Crystal record: HfZr3Ti4Al6 (Imm2)

This crystal was built from Hf2Ti2Al3 (P6/mmm; itself a constructed crystal) by replacing 75% of the Hf by Zr in an ordered pattern.

Method
We optimised the atoms and lattice with plane-wave r2SCAN in VASP, keeping the symmetry. We then ran TM (VASP) on the result. For comparison we relaxed it with PBEsol (GPAW) and the machine-learned potential MACE-MPA-0.

Computing times, on virtual CPUs of a shared Intel Xeon server
Method | k-points | One run
r2SCAN (VASP) | 7×7×7 | not given
r2SCAN (GPAW) | 7×7×7 | 20 min on 8 CPUs
PBEsol (GPAW) | 7×7×7 | 8.4 min on 8 CPUs
TM (VASP) | 7×7×7 | not given
MACE-MPA-0 | n/a | under 1 s on 1 CPU
One run is the wall time to compute the 14-atom cell from scratch, at fixed geometry with those k-points, plus any analysis of its bands, orbitals and charges, which differs between methods.

TM is Tao and Mo's meta-GGA, which comes from an expansion of the density matrix. The density of states is a broadened average over interpolated bands, and can be 20% or more from the value at the Fermi level itself.

Structure
The crystal is orthorhombic (Imm2). Its primitive cell in fractional coordinates:
a, b, c = 5.271, 7.398, 7.398 Å; α, β, γ = 90.87°, 69.13°, 110.87°
Al 0.5001 0.2507 0.2505
Al 0.5001 0.7495 0.7493
Al 0.5001 0.5005 0.0005
Al 0.5001 0.9995 0.4995
Al 0.9998 0.5005 0.0005
Al 0.9998 0.9995 0.4995
Ti 0.9989 0.1167 0.119
Ti 0.0011 0.6187 0.6165
Ti 0.0011 0.3835 0.3813
Ti 0.9989 0.881 0.8833
Zr 0.3334 0.3334 0.6666
Zr 0.3331 0.8331 0.1669
Zr 0.6667 0.1667 0.8333
Hf 0.6669 0.6669 0.3331

Properties
Formation energy (eV/atom): r2SCAN gives −0.472, PBEsol gives −0.427, MACE-MPA-0 gives −0.344
Volume per atom (Å³): r2SCAN gives 17.85, PBEsol gives 17.49, MACE-MPA-0 gives 18.13
Bulk modulus (GPa): MACE-MPA-0 gives 100
Density of states within 0.4 eV of E_F (states/eV per atom): r2SCAN gives 0.60, PBEsol gives 0.66, TM gives 0.65

It has no band gap in r2SCAN, and the states at the Fermi level are mainly Ti d and Zr d.

Stability
At 0 K, MACE-MPA-0 finds no imaginary vibration in a supercell of 28 atoms.